Relaxed structures: P63/mmc Nd(0001) on I4/mmm CaO2(001)

7 cells of Nd(0001) on 8 of CaO2(001), with [1-100] along [100]; the film is strained by +2.4% and +1.4% in the plane and −2.4% along its normal. The learned potential PET-MAD placed the film on the substrate, for up to three pairs of terminations. DFT then relaxed up to 6 Å on each side of the interface, with the rest of the substrate held and the rest of the film rigid, and the same atoms of each slab alone.

The interface (Ca48Nd28O96), relaxed in r2SCAN+rVV10:
172
Lattice="-6.5462 0 0 -3.2731 -13.0925 0 0 0 43.2" pbc="T T F"
O -6.549 -9.828 6.831
O -3.276 -9.828 6.831
O -6.549 -6.555 6.831
O -3.276 -6.555 6.831
O -6.549 -3.282 6.831
O -3.276 -3.282 6.831
O -3.276 -0.009 6.831
O -0.003 -0.009 6.831
Ca -8.185 -11.463 7.653
Ca -4.912 -11.463 7.653
Ca -8.185 -8.19 7.653
Ca -4.912 -8.19 7.653
Ca -4.912 -4.917 7.653
Ca -1.639 -4.917 7.653
Ca -4.912 -1.644 7.653
Ca -1.639 -1.644 7.653
O -6.546 -9.825 8.339
O -3.273 -9.825 8.339
O -6.547 -6.552 8.339
O -3.273 -6.552 8.339
O -6.546 -3.279 8.339
O -3.273 -3.279 8.339
O -6.546 -0.006 8.339
O -3.273 -0.006 8.339
O -8.197 -11.451 10.192
O -4.924 -11.451 10.192
O -8.197 -8.178 10.192
O -4.924 -8.178 10.192
O -4.924 -4.905 10.192
O -1.651 -4.905 10.192
O -4.924 -1.632 10.192
O -1.651 -1.632 10.192
Ca -6.556 -9.819 10.954
Ca -3.283 -9.819 10.954
Ca -6.556 -6.545 10.954
Ca -3.283 -6.545 10.954
Ca -6.556 -3.272 10.954
Ca -3.283 -3.272 10.954
Ca -3.283 0.001 10.954
Ca -0.01 0.001 10.954
O -8.183 -11.456 11.69
O -4.91 -11.456 11.69
O -8.183 -8.183 11.69
O -4.91 -8.183 11.69
O -4.91 -4.91 11.69
O -1.637 -4.91 11.69
O -4.91 -1.637 11.69
O -1.637 -1.637 11.69
O -6.546 -9.819 13.503
O -3.273 -9.819 13.503
O -6.546 -6.546 13.503
O -3.273 -6.546 13.503
O -6.546 -3.273 13.503
O -3.273 -3.273 13.503
O -3.273 0 13.503
O 0 0 13.503
Ca -8.183 -11.456 14.255
Ca -4.91 -11.456 14.255
Ca -8.183 -8.183 14.255
Ca -4.91 -8.183 14.255
Ca -4.91 -4.91 14.255
Ca -1.637 -4.91 14.255
Ca -4.91 -1.637 14.255
Ca -1.637 -1.637 14.255
O -6.546 -9.819 15.007
O -3.273 -9.819 15.007
O -6.546 -6.546 15.007
O -3.273 -6.546 15.007
O -6.546 -3.273 15.007
O -3.273 -3.273 15.007
O -3.273 0 15.007
O 0 0 15.007
O -8.183 -11.456 16.82
O -4.91 -11.456 16.82
O -8.183 -8.183 16.82
O -4.91 -8.183 16.82
O -4.91 -4.91 16.82
O -1.637 -4.91 16.82
O -4.91 -1.637 16.82
O -1.637 -1.637 16.82
Ca -6.546 -9.819 17.572
Ca -3.273 -9.819 17.572
Ca -6.546 -6.546 17.572
Ca -3.273 -6.546 17.572
Ca -6.546 -3.273 17.572
Ca -3.273 -3.273 17.572
Ca -3.273 0 17.572
Ca 0 0 17.572
O -8.183 -11.456 18.324
O -4.91 -11.456 18.324
O -8.183 -8.183 18.324
O -4.91 -8.183 18.324
O -4.91 -4.91 18.324
O -1.637 -4.91 18.324
O -4.91 -1.637 18.324
O -1.637 -1.637 18.324
O -6.546 -9.819 20.137
O -3.273 -9.819 20.137
O -6.546 -6.546 20.137
O -3.273 -6.546 20.137
O -6.546 -3.273 20.137
O -3.273 -3.273 20.137
O -3.273 0 20.137
O 0 0 20.137
Ca -8.183 -11.463 20.628
Ca -4.91 -8.188 20.625
Ca -1.637 -4.925 20.657
Ca -1.636 -1.621 20.657
Ca -4.909 -11.449 21.236
Ca -8.184 -8.193 21.235
Ca -4.91 -4.895 21.21
Ca -4.909 -1.65 21.21
O -9.809 -13.085 21.621
O -6.557 -9.822 21.628
O -3.274 -9.812 21.628
O -6.528 -6.562 21.624
O -3.29 -6.559 21.625
O -6.67 -3.295 21.619
O -3.15 -3.296 21.62
O -3.269 -0.004 21.621
O -4.912 -1.629 23.521
O -4.91 -11.438 23.592
O -4.911 -4.926 23.644
O -8.183 -8.21 23.658
Ca -6.526 -3.26 23.948
Ca -6.554 -9.85 23.999
Ca -3.263 -9.853 23.999
Ca -6.552 -6.551 23.955
Ca -3.271 -6.553 23.957
Ca -3.307 -3.261 23.955
Ca -3.259 -0.016 23.952
Ca -0.019 -0.02 23.957
O -8.182 -11.503 24.333
O -4.907 -8.201 24.337
O -1.645 -4.945 24.263
O -1.646 -1.649 24.287
O -6.573 -3.322 26.245
O -6.315 -12.905 26.29
O -3.498 -12.921 26.284
O -6.565 -6.559 26.334
O -3.252 -3.331 26.277
O -6.586 -9.816 26.404
O -3.223 -9.828 26.401
O -3.243 -6.574 26.37
Nd -1.633 -4.952 26.631
Nd -8.182 -11.773 26.664
Nd -4.911 -8.07 26.651
Nd -1.649 -1.613 26.653
Nd -4.919 -4.491 27.087
Nd -4.904 -11.334 27.173
Nd -8.179 -8.309 27.158
Nd -6.316 -1.452 30.305
Nd -3.007 -10.669 30.52
Nd -6.277 -9.052 30.512
Nd -3.123 -6.965 30.466
Nd -3.031 -3.319 30.498
Nd -6.316 -12.693 30.564
Nd -6.361 -5.233 30.552
Nd -4.196 -12.661 33.421
Nd -7.469 -10.79 33.421
Nd -4.196 -8.92 33.421
Nd -7.469 -7.05 33.421
Nd -4.196 -5.179 33.421
Nd -0.923 -3.309 33.421
Nd -4.196 -1.439 33.421
Nd -6.39 -12.66 36.177
Nd -3.117 -10.79 36.177
Nd -6.39 -8.919 36.177
Nd -3.117 -7.049 36.177
Nd -6.39 -5.178 36.177
Nd -3.117 -3.308 36.177
Nd -6.39 -1.438 36.177

The strained slab of P63/mmc Nd(0001) alone (Nd28), relaxed in r2SCAN+rVV10:
28
Lattice="-6.5462 0 0 -3.2731 -13.0925 0 0 0 22.4" pbc="T T F"
Nd -8.503 -13.064 6.868
Nd -5.223 -11.194 6.863
Nd -8.497 -9.331 6.866
Nd -5.232 -7.457 6.866
Nd -1.95 -5.584 6.866
Nd -5.228 -3.719 6.866
Nd -1.952 -1.846 6.866
Nd -6.334 -13.068 9.675
Nd -3.064 -11.201 9.675
Nd -6.333 -9.329 9.677
Nd -3.064 -7.457 9.681
Nd -6.334 -5.591 9.674
Nd -3.06 -3.717 9.673
Nd -6.335 -1.848 9.677
Nd -5.193 -11.226 12.755
Nd -8.466 -9.356 12.755
Nd -5.193 -7.485 12.755
Nd -1.92 -5.615 12.755
Nd -5.193 -3.745 12.755
Nd -1.92 -1.874 12.755
Nd -5.193 -0.004 12.755
Nd -7.387 -11.225 15.511
Nd -4.114 -9.355 15.511
Nd -7.387 -7.484 15.511
Nd -4.114 -5.614 15.511
Nd -7.387 -3.744 15.511
Nd -4.114 -1.873 15.511
Nd -0.841 -0.003 15.511
